Relaxed point defects in Cu2CdSiTe2S2 (C2)

Each is one defect in a periodic cell, named by the atoms that it adds and removes. Nearby atoms may have rearranged, and its site needn't be the most stable one. Unless it was free, the lattice is the bulk crystal's, which may come from another functional.

One interstitial Te atom (Cd6Cu12S12Si6Te13, charge -3, atomic moments summing to 0.6 μB), loosely relaxed in r2SCAN:
49
Lattice="-3.6379 8.705 -5.1908 3.6379 8.705 5.1908 5.0065 0 -10.4508" pbc="T T T"
S 1.795 7.255 -13.545
Cu 2.716 5.903 -11.868
Cu 2.783 11.328 -11.928
Te 0.783 9.879 -11.118
Cd 4.854 14.646 -10.54
Te 4.469 4.401 -10.251
Cd 5.041 8.741 -10.327
Te 2.976 12.741 -9.66
Te 2.823 7.278 -9.594
Cd 5.476 2.14 -9.132
Cu 0.984 8.793 -8.756
S -0.681 7.229 -8.419
S 5.509 10.246 -8.272
Si 3.966 5.419 -8.031
Si 3.614 17.01 -7.802
Si 3.699 11.364 -7.73
S 1.989 4.522 -7.338
S 6.01 4.779 -7.343
S 1.839 10.333 -7.291
Cu 0.079 11.759 -6.87
Cu 0.198 5.864 -6.761
Cu 6.306 8.7 -6.786
Te -1.631 9.953 -6.171
Te 4.411 7.145 -6.003
Te 4.584 12.819 -5.902
Cd 2.426 3.064 -5.328
Cd 2.529 8.983 -5.237
Cd 2.414 14.401 -5.226
Te 0.426 7.287 -4.627
Te 0.299 12.751 -4.502
Te 6.461 9.757 -4.426
Cu 4.803 5.831 -3.848
Cu -1.53 8.788 -3.708
Cu 4.873 11.664 -3.604
S 2.981 4.499 -3.269
S 3.085 10.292 -3.109
Si 1.144 5.614 -2.874
S -0.675 4.606 -2.8
Si 1.245 17.145 -2.745
Si 1.252 11.321 -2.626
S 5.527 7.132 -2.09
S -0.391 10.079 -2.044
Cu 3.77 8.601 -1.695
Te 1.998 6.97 -0.841
Te 1.962 12.899 -0.823
Te 4.074 9.888 0.521
Cu 2.219 11.447 1.312
Cu 2.237 5.814 1.505
S 3.085 7.405 3.002

One interstitial Cd atom (Cd7Cu12S12Si6Te12, charge +2), loosely relaxed in r2SCAN:
49
Lattice="-3.6379 8.705 -5.1908 3.6379 8.705 5.1908 5.0065 0 -10.4508" pbc="T T T"
S 1.912 7.371 -13.57
Cu 2.794 5.928 -12.04
Cu 2.704 11.605 -12.014
Te 0.956 9.919 -11.146
Te 2.941 7.01 -9.701
Te 3.019 12.813 -9.717
Cu 1.265 8.778 -8.846
S 5.629 10.185 -8.397
S 5.619 4.462 -8.333
S -0.483 7.449 -8.193
Si 3.839 11.247 -7.879
Si 3.772 17.192 -7.857
Si 3.814 5.549 -7.837
S 2.031 4.443 -7.254
S 2.01 10.251 -7.283
Cu 6.403 8.765 -6.78
Cu 0.254 11.687 -6.732
Cu 0.279 5.859 -6.601
Cd 2.07 13.779 -6.624
Te 4.603 7.079 -6.003
Te 4.672 12.844 -6.044
Te -1.552 10.01 -5.884
Cd 2.547 2.943 -5.206
Cd 2.546 8.78 -5.212
Te 6.643 10.016 -4.531
Te 0.476 7.084 -4.398
Te 0.395 12.836 -4.357
Cu 4.827 5.837 -3.8
Cu 4.837 11.679 -3.673
Cd 3.007 13.724 -3.725
Cu -1.333 8.766 -3.629
S 3.061 4.432 -3.155
S 3.077 10.243 -3.13
Si 1.286 5.548 -2.58
Si 1.316 17.19 -2.555
Si 1.248 11.236 -2.528
S 5.553 7.47 -2.236
S -0.512 4.457 -2.078
S -0.539 10.174 -2.011
Cu 3.806 8.789 -1.54
Te 2.14 7.01 -0.72
Te 2.081 12.805 -0.688
Cd 0.049 3.072 0.021
Cd 0.045 8.695 0.024
Cd 0.046 14.628 0.017
Te 4.149 9.929 0.744
Cu 2.304 5.953 1.621
Cu 2.4 11.596 1.617
S 3.173 7.382 3.167

One interstitial Cd atom (Cd7Cu12S12Si6Te12, charge +1, atomic moments summing to 0.6 μB), loosely relaxed in r2SCAN:
49
Lattice="-3.6379 8.705 -5.1908 3.6379 8.705 5.1908 5.0065 0 -10.4508" pbc="T T T"
S 1.914 7.365 -13.567
Cu 2.752 5.899 -12.031
Cu 2.699 11.594 -12.032
Te 0.953 9.919 -11.15
Te 3.008 12.821 -9.762
Te 2.949 6.994 -9.698
Cu 1.262 8.764 -8.858
S 5.642 10.167 -8.409
S 5.616 4.467 -8.324
S -0.485 7.467 -8.151
Si 3.863 11.268 -7.922
Si 3.775 17.204 -7.873
Si 3.811 5.549 -7.818
S 2.041 10.245 -7.32
S 2.043 4.436 -7.238
Cu 6.418 8.776 -6.767
Cu 0.303 11.698 -6.767
Cu 0.283 5.835 -6.574
Cd 2.068 13.769 -6.645
Te 4.668 12.798 -6.055
Te 4.605 7.096 -6.007
Te -1.548 10.037 -5.887
Cd 2.549 2.937 -5.206
Cd 2.546 8.821 -5.21
Te 6.639 10.048 -4.521
Te 0.481 7.108 -4.398
Te 0.412 12.804 -4.353
Cu 4.81 5.835 -3.823
Cd 3.017 13.741 -3.736
Cu -1.348 8.774 -3.63
Cu 4.785 11.689 -3.639
S 3.048 4.434 -3.172
S 3.042 10.238 -3.093
Si 1.283 5.551 -2.599
Si 1.224 11.266 -2.491
Si 1.315 17.2 -2.537
S 5.566 7.483 -2.261
S -0.517 4.469 -2.08
S -0.547 10.159 -1.997
Cu 3.815 8.774 -1.539
Te 2.143 6.99 -0.718
Te 2.083 12.809 -0.644
Cd 0.046 3.091 0.021
Cd 0.046 8.677 0.023
Cd 0.045 14.622 0.017
Te 4.151 9.925 0.746
Cu 2.332 5.916 1.624
Cu 2.407 11.593 1.634
S 3.168 7.376 3.163

One interstitial Si atom (Cd6Cu12S12Si7Te12, charge +4), loosely relaxed in r2SCAN:
49
Lattice="-3.6379 8.705 -5.1908 3.6379 8.705 5.1908 5.0065 0 -10.4508" pbc="T T T"
S 1.945 7.262 -13.58
Cu 2.641 5.819 -11.999
Cu 2.671 11.593 -11.99
Te 0.838 9.884 -11.162
Cd 4.994 8.874 -10.463
Te 2.927 7.059 -9.753
Te 2.927 12.805 -9.726
Cu 1.233 8.58 -8.599
S 5.305 4.231 -8.495
S -0.628 7.323 -8.463
S 5.562 10.258 -8.375
Si 3.766 2.812 -7.841
Si 3.761 5.715 -7.841
Si 3.759 11.326 -7.844
Si 3.758 16.912 -7.843
S 1.96 10.255 -7.308
S 2.222 4.224 -7.194
Cu 6.282 8.582 -7.082
Cu 0.169 11.612 -6.825
Cu -0.301 6.112 -6.655
Te 4.59 12.8 -5.958
Te 4.588 7.058 -5.929
Te -1.482 9.837 -5.937
Cd 2.524 8.87 -5.221
Cd 2.441 14.444 -5.247
Cd 2.406 2.853 -4.669
Te 0.512 7.101 -4.492
Te 6.683 9.895 -4.519
Te 0.365 12.758 -4.498
Cu 4.872 5.821 -3.676
Cu 4.833 11.592 -3.699
Cu -1.323 8.693 -3.584
S 3.061 10.236 -3.132
S 3.094 4.542 -3.036
Si 1.255 5.613 -2.618
Si 1.254 11.349 -2.616
Si 1.257 17.123 -2.614
S -0.584 4.544 -2.197
S 5.57 7.267 -2.099
S -0.556 10.238 -2.104
Cu 3.828 8.694 -1.649
Te 1.994 7.104 -0.746
Te 2.14 12.76 -0.737
Cd 0.111 2.855 -0.562
Cd 0.069 14.444 0.012
Te 3.982 9.83 0.706
Cu 2.814 6.119 1.418
Cu 2.344 11.615 1.587
S 3.138 7.326 3.23

One interstitial Si atom (Cd6Cu12S12Si7Te12, charge +2), loosely relaxed in r2SCAN:
49
Lattice="-3.6379 8.705 -5.1908 3.6379 8.705 5.1908 5.0065 0 -10.4508" pbc="T T T"
S 1.907 7.341 -13.577
Cu 2.721 5.877 -12.03
Cu 2.799 11.645 -12.017
Te 1.056 9.891 -11.197
Cd 4.883 8.727 -10.492
Cd 4.973 14.676 -10.488
Te 2.97 12.846 -9.738
Te 2.821 6.846 -9.584
Cu 1.149 8.769 -8.878
S 5.508 10.194 -8.456
S 5.763 4.422 -8.418
S -0.773 7.58 -8.433
Si 0.784 4.977 -8.175
Si 3.734 11.297 -7.915
Si 3.762 17.166 -7.871
Si 3.993 5.435 -7.82
S 1.944 10.236 -7.347
S 2.477 3.96 -7.221
Cu 6.261 8.706 -6.917
Cu 0.184 11.62 -6.78
Cu -0.466 6.173 -6.684
Te 4.565 12.846 -6.081
Te 4.585 6.997 -5.964
Te -1.619 9.987 -5.927
Cd 2.533 8.794 -5.311
Cd 2.502 14.701 -5.306
Cd 2.677 2.689 -4.801
Te 6.654 9.888 -4.644
Te 0.453 7.082 -4.509
Te 0.536 12.855 -4.539
Cu 4.87 11.531 -3.823
Cu 4.87 5.831 -3.678
Cu -1.351 8.749 -3.646
S 3.076 10.221 -3.186
S 3.087 4.487 -3.092
Si 1.239 5.538 -2.654
Si 1.282 11.351 -2.676
S 5.589 7.386 -2.177
S -0.558 4.455 -2.124
S -0.486 10.23 -2.129
Cu 3.784 8.714 -1.645
Te 1.985 7.06 -0.786
Te 2.004 12.804 -0.719
Cd 0.017 3.066 -0.026
Te 3.972 9.981 0.63
Cu 2.438 5.873 1.454
Cu 2.266 11.632 1.59
Si 4.724 8.603 2.567
S 3.051 7.355 3.063

One interstitial Si atom (Cd6Cu12S12Si7Te12, charge +3, atomic moments summing to 0.6 μB), loosely relaxed in r2SCAN:
49
Lattice="-3.6379 8.705 -5.1908 3.6379 8.705 5.1908 5.0065 0 -10.4508" pbc="T T T"
S 1.938 7.272 -13.563
Cu 2.649 5.798 -12.004
Cu 2.613 11.595 -11.984
Te 0.858 9.829 -11.086
Te 2.94 7.056 -9.763
Te 2.955 12.814 -9.724
Cu 1.206 8.598 -8.684
S 5.366 4.336 -8.472
S -0.631 7.296 -8.41
S 5.551 10.229 -8.359
Si 3.765 2.849 -7.842
Si 3.761 5.735 -7.84
Si 3.757 11.323 -7.842
Si 3.758 16.967 -7.84
S 1.965 10.228 -7.323
S 2.158 4.327 -7.215
Cu 6.318 8.601 -7.002
Cu 0.189 11.592 -6.831
Cu -0.264 6.038 -6.634
Te 4.561 12.815 -5.962
Te 4.58 7.063 -5.921
Te -1.499 9.849 -5.932
Cd 2.515 8.867 -5.214
Cd 2.44 14.495 -5.246
Cd 2.432 2.883 -4.805
Te 6.663 9.829 -4.597
Te 0.492 7.093 -4.478
Te 0.412 12.742 -4.521
Cu 4.868 5.801 -3.68
Cu 4.903 11.593 -3.705
Cu -1.331 8.709 -3.582
S 3.087 4.507 -3.051
S 3.077 10.255 -3.136
Si 1.254 5.585 -2.617
Si 1.255 11.341 -2.616
Si 1.255 17.121 -2.615
S -0.579 4.504 -2.183
S 5.575 7.275 -2.119
S -0.567 10.254 -2.097
Cu 3.834 8.709 -1.649
Te 2.014 7.092 -0.755
Te 2.096 12.743 -0.712
Cd 0.076 2.884 -0.428
Cd -0.007 8.869 -0.017
Cd 0.068 14.494 0.014
Te 4.007 9.847 0.701
Cu 2.769 6.036 1.398
Cu 2.322 11.591 1.595
S 3.143 7.293 3.176

One interstitial Si atom (Cd6Cu12S12Si7Te12, charge +1, atomic moments summing to 0.6 μB), relaxed in r2SCAN:
49
Lattice="-3.6379 8.705 -5.1908 3.6379 8.705 5.1908 5.0065 0 -10.4508" pbc="T T T"
S 1.906 7.345 -13.591
Cu 2.737 5.879 -12.033
Cu 2.725 11.68 -12.034
Te 1.081 9.851 -11.189
Cd 4.845 8.693 -10.5
Cd 4.998 3.098 -10.422
Te 2.985 12.909 -9.81
Te 2.851 6.871 -9.59
Cu 1.164 8.741 -8.864
S 5.518 10.203 -8.49
S 5.769 4.498 -8.406
S -0.748 7.551 -8.431
Si 0.76 4.59 -7.951
Si 3.749 11.343 -8
Si 3.757 17.181 -7.88
Si 4.007 5.526 -7.763
S 1.941 10.293 -7.412
S 2.67 4.022 -7.058
Cu 6.338 8.833 -6.85
Cu 0.181 11.652 -6.782
Cu -0.345 6.156 -6.732
Te 4.567 12.825 -6.162
Te 4.643 7.119 -5.954
Te -1.623 10.016 -5.931
Cd 2.439 8.734 -5.449
Cd 2.571 14.658 -5.283
Cd 2.761 2.687 -4.761
Te 6.591 10.004 -4.554
Te 0.4 7.066 -4.498
Te 0.547 12.854 -4.522
Cu 4.419 11.385 -4.033
Cu 4.883 5.888 -3.704
Cu -1.366 8.771 -3.651
S 2.879 9.999 -3.212
S 3.114 4.535 -3.083
Si 1.224 11.279 -2.691
Si 1.25 5.551 -2.639
S -0.542 4.445 -2.125
S 5.605 7.388 -2.146
S -0.57 10.246 -2.107
Cu 3.795 8.685 -1.589
Te 1.993 7.048 -0.755
Te 2.054 12.761 -0.783
Cd 0.051 14.679 -0.075
Te 4.027 10.007 0.628
Cu 2.478 5.893 1.497
Cu 2.278 11.634 1.569
Si 4.77 8.606 2.551
S 3.071 7.41 3.075

S in place of one Cu atom (Cd6Cu11S13Si6Te12, charge +1), loosely relaxed in r2SCAN:
48
Lattice="-3.6379 8.705 -5.1908 3.6379 8.705 5.1908 5.0065 0 -10.4508" pbc="T T T"
S 1.739 6.863 -13.499
Cu 2.775 11.722 -11.989
Cu 2.683 5.533 -11.82
Te 1.055 9.88 -11.269
Te 2.99 7.003 -9.726
Te 2.919 12.88 -9.693
Cu 1.226 8.724 -8.958
S -0.57 7.371 -8.413
S 5.548 10.262 -8.372
S 5.586 4.485 -8.334
Si 3.752 17.067 -7.868
Si 3.777 5.565 -7.835
Si 3.755 11.349 -7.843
S 1.913 10.277 -7.419
S 2.008 4.434 -7.268
Cu 0.192 5.791 -7.009
Cu 0.115 11.697 -6.934
Cu 6.269 8.739 -6.814
Te 4.421 7.124 -5.951
Te -1.481 9.907 -6.027
Te 4.492 12.687 -5.841
Cd 2.342 8.929 -5.271
Cd 2.516 14.59 -5.26
Cd 2.616 2.925 -5.23
Te 6.689 9.9 -4.533
Te 0.472 12.848 -4.538
Te 0.172 7.128 -4.394
Cu 4.784 5.886 -3.726
Cu 4.911 11.541 -3.54
S 2.968 4.546 -3.231
S 3.075 10.205 -3.154
S -1.554 8.223 -2.912
Si 1.276 17.196 -2.677
Si 1.156 5.54 -2.555
Si 1.38 11.442 -2.633
S 5.6 7.309 -2.137
S -0.527 4.308 -2.039
S -0.37 10.454 -1.969
Cu 3.825 8.694 -1.614
Te 2.039 7.045 -0.748
Te 2.164 12.896 -0.737
Cd -0.054 14.5 -0.289
Cd 0.014 8.834 -0.003
Cd 0.166 2.929 0.082
Te 4.126 9.941 0.621
Cu 2.359 5.844 1.536
Cu 2.346 11.597 1.523
S 3.079 7.416 3.029

S in place of one Si atom (Cd6Cu12S13Si5Te12, charge +2), relaxed in r2SCAN:
48
Lattice="-3.6379 8.705 -5.1908 3.6379 8.705 5.1908 5.0065 0 -10.4508" pbc="T T T"
S 1.925 7.279 -13.604
Cu 2.737 11.591 -12.016
Cu 2.707 5.895 -11.937
Te 0.976 9.85 -11.188
Cd 4.983 2.985 -10.478
Cd 5.004 8.785 -10.436
Te 2.78 7.174 -9.757
Te 2.94 12.819 -9.724
Cu 1.075 8.814 -8.825
S 5.714 4.353 -8.367
S 5.561 10.264 -8.38
S -0.605 7.314 -8.294
S 3.757 5.34 -7.839
Si 3.756 11.354 -7.837
Si 3.756 17.018 -7.843
S 1.803 4.354 -7.304
S 1.95 10.264 -7.292
Cu 6.422 8.806 -6.846
Cu 0.138 11.616 -6.798
Cu 0.121 5.748 -6.744
Te 4.568 12.819 -5.951
Te 4.718 7.15 -5.936
Te -1.615 9.928 -5.917
Cd 2.529 2.983 -5.193
Cd 2.508 8.779 -5.242
Cd 2.524 14.582 -5.192
Te 0.47 7.013 -4.496
Te 6.538 9.857 -4.492
Te 0.473 12.79 -4.506
Cu 4.8 5.896 -3.74
Cu -1.308 8.698 -3.655
Cu 4.777 11.595 -3.659
S 3.067 4.448 -3.143
S 3.031 10.191 -3.137
Si 1.251 5.532 -2.613
Si 1.253 11.302 -2.615
Si 1.25 17.151 -2.612
S -0.564 4.448 -2.08
S 5.584 7.284 -2.08
S -0.524 10.189 -2.094
Cu 3.812 8.702 -1.573
Te 2.033 7.016 -0.732
Te 2.035 12.788 -0.723
Cd -0.022 14.577 -0.042
Te 4.118 9.928 0.692
Cu 2.386 5.747 1.514
Cu 2.366 11.616 1.574
S 3.104 7.315 3.067

S in place of one Si atom (Cd6Cu12S13Si5Te12, charge +1, atomic moments summing to 0.8 μB), relaxed in r2SCAN:
48
Lattice="-3.6379 8.705 -5.1908 3.6379 8.705 5.1908 5.0065 0 -10.4508" pbc="T T T"
S 1.918 7.307 -13.562
Cu 2.775 11.588 -12.044
Cu 2.706 5.887 -11.932
Te 0.944 9.923 -11.175
Cd 4.955 14.609 -10.457
Cd 4.994 8.736 -10.413
Te 2.841 7.056 -9.666
Te 2.935 12.804 -9.723
Cu 1.13 8.786 -8.859
S 5.892 4.396 -8.404
S 5.542 10.236 -8.373
S -0.621 7.351 -8.322
S 3.755 5.25 -7.839
Si 3.755 11.345 -7.838
Si 3.755 17.092 -7.839
S 1.619 4.395 -7.274
S 1.968 10.236 -7.303
Cu 6.379 8.786 -6.819
Cu 0.176 11.609 -6.805
Cu -0.028 5.811 -6.741
Te 4.669 7.056 -6.01
Te 4.576 12.804 -5.954
Te -1.591 9.936 -5.913
Cd 2.467 3.03 -5.264
Cd 2.515 8.735 -5.264
Cd 2.555 14.608 -5.22
Te 0.449 7.009 -4.486
Te 6.566 9.924 -4.503
Te 0.543 12.779 -4.521
Cu 4.804 5.886 -3.744
Cu -1.315 8.7 -3.647
Cu 4.735 11.589 -3.634
S 3.061 4.429 -3.152
S 3.013 10.159 -3.15
Si 1.251 5.509 -2.614
Si 1.252 11.284 -2.614
Si 1.251 17.188 -2.613
S -0.558 4.429 -2.075
S 5.592 7.307 -2.115
S -0.51 10.159 -2.077
Cu 3.819 8.7 -1.58
Te 2.054 7.009 -0.743
Te 1.961 12.779 -0.707
Cd 0.036 3.031 0.037
Te 4.096 9.936 0.686
Cu 2.531 5.811 1.512
Cu 2.327 11.609 1.577
S 3.124 7.35 3.095

Te in place of one Cu atom (Cd6Cu11S12Si6Te13, charge +3), relaxed in r2SCAN:
48
Lattice="-3.6379 8.705 -5.1908 3.6379 8.705 5.1908 5.0065 0 -10.4508" pbc="T T T"
Cu 2.672 5.826 -11.978
Cu 2.738 11.687 -12.026
Te 1.063 9.765 -11.344
Cd 5.109 8.765 -10.284
Te 2.961 7.04 -9.707
Te 2.825 12.801 -9.703
Cu 1.192 8.756 -8.922
S 5.081 15.472 -8.506
S 5.56 4.445 -8.37
S -0.579 7.383 -8.395
S 5.592 10.299 -8.327
Si 3.778 11.373 -7.85
Si 3.61 16.979 -7.915
Si 3.777 5.551 -7.827
S 1.983 10.241 -7.368
S 2.003 4.428 -7.266
Cu 0.253 5.868 -6.908
Cu 6.28 8.752 -6.8
Cu 0.262 11.688 -6.834
Te -1.503 9.949 -5.996
Te 4.528 7.046 -5.92
Te 4.558 12.801 -5.896
Cd 2.638 2.887 -5.294
Cd 2.55 8.927 -5.255
Cd 2.498 14.59 -5.238
Te 0.481 7.046 -4.519
Te 6.622 9.909 -4.535
Te 0.459 12.835 -4.489
Cu 4.696 5.799 -3.635
Cu 4.915 11.619 -3.614
S 2.968 4.391 -3.179
S 3.12 10.258 -3.151
Te -1.571 8.391 -2.943
Si 1.26 17.175 -2.66
Si 1.219 5.51 -2.569
Si 1.428 11.465 -2.615
S -0.56 4.415 -2.068
S 5.465 7.297 -2.094
S -0.298 10.49 -1.783
Cu 3.763 8.753 -1.589
Te 2.064 7.005 -0.737
Te 2.172 12.926 -0.726
Cd -0.188 14.326 -0.468
Cd 0.068 2.965 0.008
Te 4.128 9.968 0.659
Cu 2.328 5.81 1.547
Cu 2.364 11.638 1.546
S 3.047 7.421 3.005

Te in place of one Cu atom (Cd6Cu11S12Si6Te13, charge +1), relaxed in r2SCAN:
48
Lattice="-3.6379 8.705 -5.1908 3.6379 8.705 5.1908 5.0065 0 -10.4508" pbc="T T T"
Cu 2.656 5.636 -11.941
Cu 2.681 11.664 -11.944
Te 0.975 9.803 -11.228
Cd 5.095 8.672 -10.252
Te 2.981 6.94 -9.714
Te 2.889 12.849 -9.671
Cu 1.232 8.653 -8.907
S -0.595 7.317 -8.467
S 5.577 4.4 -8.366
S 5.22 15.601 -8.389
S 5.585 10.269 -8.327
Si 3.661 17.011 -7.898
Si 3.789 5.511 -7.832
Si 3.762 11.327 -7.841
S 1.953 10.217 -7.395
S 1.996 4.433 -7.271
Cu 0.158 11.627 -6.959
Cu 0.244 5.905 -6.907
Cu 6.32 8.719 -6.808
Te -1.492 9.87 -6.121
Te 4.517 7.068 -5.979
Te 4.503 12.74 -5.895
Cd 2.449 8.859 -5.274
Cd 2.466 14.552 -5.321
Cd 2.564 2.955 -5.247
Te 0.435 12.779 -4.563
Te 6.654 9.904 -4.534
Te 0.306 7.152 -4.444
Cu 4.759 5.871 -3.712
Cu 4.912 11.593 -3.603
S 2.978 4.492 -3.22
S 3.095 10.236 -3.18
Si 1.266 17.163 -2.757
Te -1.526 8.755 -2.706
Si 1.177 5.542 -2.617
Si 1.461 11.521 -2.642
S -0.544 4.366 -2.078
S 5.486 7.328 -2.134
Cu 3.734 8.721 -1.628
S -0.199 10.666 -1.586
Te 2.065 6.978 -0.756
Te 2.21 12.962 -0.724
Cd -0.089 14.478 -0.296
Cd 0.145 2.899 -0.016
Te 4.092 9.946 0.575
Cu 2.345 5.781 1.533
Cu 2.349 11.618 1.52
S 3.084 7.382 2.981

Te in place of one Cu atom (Cd6Cu11S12Si6Te13, charge +2, atomic moments summing to 0.7 μB), loosely relaxed in r2SCAN:
48
Lattice="-3.6379 8.705 -5.1908 3.6379 8.705 5.1908 5.0065 0 -10.4508" pbc="T T T"
Cu 2.708 11.683 -11.99
Cu 2.688 5.738 -11.939
Te 1.036 9.771 -11.299
Cd 5.109 8.732 -10.257
Te 2.976 6.993 -9.687
Te 2.853 12.818 -9.693
Cu 1.206 8.706 -8.905
S 5.571 4.428 -8.367
S -0.585 7.351 -8.424
S 5.147 15.525 -8.445
S 5.59 10.298 -8.315
Si 3.632 16.989 -7.908
Si 3.785 5.528 -7.822
Si 3.767 11.359 -7.837
S 1.961 10.238 -7.38
S 2 4.432 -7.261
Cu 0.245 5.867 -6.917
Cu 0.214 11.691 -6.911
Cu 6.297 8.743 -6.796
Te -1.495 9.934 -6.063
Te 4.517 7.062 -5.958
Te 4.536 12.774 -5.884
Cd 2.619 2.904 -5.28
Cd 2.505 8.897 -5.267
Cd 2.476 14.58 -5.286
Te 0.388 7.103 -4.48
Te 6.651 9.91 -4.529
Te 0.445 12.807 -4.521
Cu 4.72 5.824 -3.691
Cu 4.916 11.603 -3.598
S 2.962 4.45 -3.221
S 3.106 10.242 -3.164
Te -1.53 8.499 -2.842
Si 1.267 17.172 -2.696
Si 1.197 5.534 -2.595
Si 1.425 11.463 -2.63
S -0.544 4.39 -2.071
S 5.462 7.314 -2.128
S -0.281 10.536 -1.716
Cu 3.751 8.748 -1.592
Te 2.058 7.001 -0.753
Te 2.183 12.931 -0.742
Cd -0.137 14.403 -0.386
Cd 0.108 2.938 0
Te 4.121 9.965 0.635
Cu 2.333 5.808 1.54
Cu 2.356 11.639 1.534
S 3.064 7.411 2.996

Te in place of one Cd atom (Cd5Cu12S12Si6Te13, charge +2), relaxed in r2SCAN:
48
Lattice="-3.6379 8.705 -5.1908 3.6379 8.705 5.1908 5.0065 0 -10.4508" pbc="T T T"
S 1.951 7.305 -13.554
Cu 2.672 5.742 -12.043
Cu 2.798 11.474 -11.897
Te 0.934 9.883 -11.134
Te 3.014 6.943 -9.719
Te 2.984 12.802 -9.673
Cu 1.224 8.627 -8.892
S -0.597 7.364 -8.269
S 5.49 10.162 -8.323
S 5.635 4.46 -8.011
Si 3.728 11.319 -7.797
Si 3.819 17.132 -7.841
Si 3.781 5.57 -7.723
S 1.914 10.188 -7.359
S 1.999 4.409 -7.301
Cu 0.186 5.756 -6.845
Cu 0.129 11.522 -6.785
Cu 6.331 8.708 -6.734
Te -1.728 9.985 -5.898
Te 4.527 12.808 -5.919
Te 4.562 7.07 -5.833
Cd 2.507 2.954 -5.23
Cd 2.506 8.881 -5.231
Cd 2.509 14.658 -5.23
Te 0.454 7.069 -4.63
Te 6.739 9.981 -4.567
Te 0.49 12.81 -4.542
Cu -1.317 8.71 -3.733
Cu 4.88 11.517 -3.68
Cu 4.828 5.757 -3.618
S 3.016 4.411 -3.16
S 3.099 10.186 -3.1
Si 1.233 5.57 -2.739
Si 1.286 11.32 -2.661
Si 1.196 17.132 -2.619
S -0.618 4.459 -2.447
S 5.612 7.362 -2.193
S -0.477 10.162 -2.139
Cu 3.789 8.624 -1.569
Te 2.031 12.803 -0.785
Te 2.002 6.939 -0.738
Te 0.005 3.699 -0.003
Cd 0.002 8.8 -0.005
Cd 0.004 14.588 -0.004
Te 4.082 9.884 0.673
Cu 2.216 11.475 1.438
Cu 2.347 5.74 1.586
S 3.066 7.305 3.096

Te in place of one Cd atom (Cd5Cu12S12Si6Te13, charge +1, atomic moments summing to 0.6 μB), loosely relaxed in r2SCAN:
48
Lattice="-3.6379 8.705 -5.1908 3.6379 8.705 5.1908 5.0065 0 -10.4508" pbc="T T T"
S 1.928 7.307 -13.542
Cu 2.676 5.755 -12.042
Cu 2.785 11.49 -11.893
Te 0.927 9.883 -11.13
Te 3.017 6.956 -9.712
Te 2.984 12.816 -9.675
Cu 1.225 8.636 -8.887
S -0.588 7.326 -8.312
S 5.513 10.167 -8.323
S 5.624 4.475 -8.014
Si 3.741 11.319 -7.813
Si 3.78 17.121 -7.832
Si 3.771 5.577 -7.71
S 1.929 10.199 -7.359
S 1.99 4.409 -7.303
Cu 0.19 5.767 -6.823
Cu 0.112 11.503 -6.786
Cu 6.36 8.702 -6.745
Te -1.742 9.96 -5.926
Te 4.561 12.782 -5.928
Te 4.554 7.088 -5.845
Cd 2.506 2.962 -5.23
Cd 2.507 8.891 -5.231
Cd 2.507 14.6 -5.23
Te 0.466 7.087 -4.612
Te 6.752 9.956 -4.537
Te 0.453 12.78 -4.534
Cu -1.34 8.703 -3.726
Cu 4.9 11.504 -3.674
Cu 4.818 5.766 -3.631
S 3.022 4.405 -3.156
S 3.085 10.2 -3.103
Si 1.243 5.576 -2.748
Si 1.273 11.319 -2.648
Si 1.237 17.121 -2.628
S -0.608 4.473 -2.446
S 5.603 7.326 -2.148
S -0.497 10.164 -2.141
Cu 3.787 8.633 -1.578
Te 2.027 12.816 -0.783
Te 1.995 6.956 -0.748
Te 0.001 3.711 -0.001
Cd 0.002 8.804 -0.005
Cd 0.004 14.606 -0.003
Te 4.087 9.881 0.667
Cu 2.232 11.491 1.428
Cu 2.343 5.754 1.582
S 3.092 7.304 3.082

Te in place of one Si atom (Cd6Cu12S12Si5Te13, charge +2), relaxed in r2SCAN:
48
Lattice="-3.6379 8.705 -5.1908 3.6379 8.705 5.1908 5.0065 0 -10.4508" pbc="T T T"
S 1.905 7.321 -13.565
Cu 2.674 5.83 -11.993
Cu 2.8 11.567 -12.034
Te 0.926 9.974 -11.193
Cd 4.944 14.641 -10.452
Te 2.802 7.138 -9.803
Te 2.962 12.798 -9.731
Cu 1.098 8.819 -8.895
S 6.071 4.326 -8.468
S 5.543 10.231 -8.351
S -0.609 7.357 -8.326
Te 3.757 5.262 -7.84
Si 3.756 11.342 -7.838
Si 3.755 17.119 -7.839
S 1.968 10.231 -7.326
S 1.442 4.329 -7.212
Cu 6.411 8.817 -6.783
Cu 0.172 11.603 -6.841
Cu -0.132 5.829 -6.701
Te 4.707 7.139 -5.872
Te -1.553 9.909 -5.926
Te 4.546 12.801 -5.945
Cd 2.461 8.764 -5.269
Cd 2.418 2.991 -5.209
Cd 2.564 14.642 -5.225
Te 0.582 12.754 -4.555
Te 0.43 7.008 -4.476
Te 6.581 9.973 -4.485
Cu 4.835 5.829 -3.683
Cu -1.328 8.697 -3.637
Cu 4.709 11.568 -3.643
S 3.053 4.426 -3.162
S 3.002 10.139 -3.146
Si 1.252 5.516 -2.613
Si 1.252 11.268 -2.614
Si 1.252 17.18 -2.615
S -0.551 4.428 -2.066
S 5.605 7.323 -2.112
S -0.498 10.139 -2.079
Cu 3.831 8.697 -1.588
Te 2.072 7.008 -0.75
Te 1.922 12.752 -0.672
Cd 0.083 2.991 -0.021
Cd 0.043 8.763 0.043
Te 4.058 9.913 0.699
Cu 2.636 5.83 1.475
Cu 2.331 11.604 1.613
S 3.114 7.356 3.099
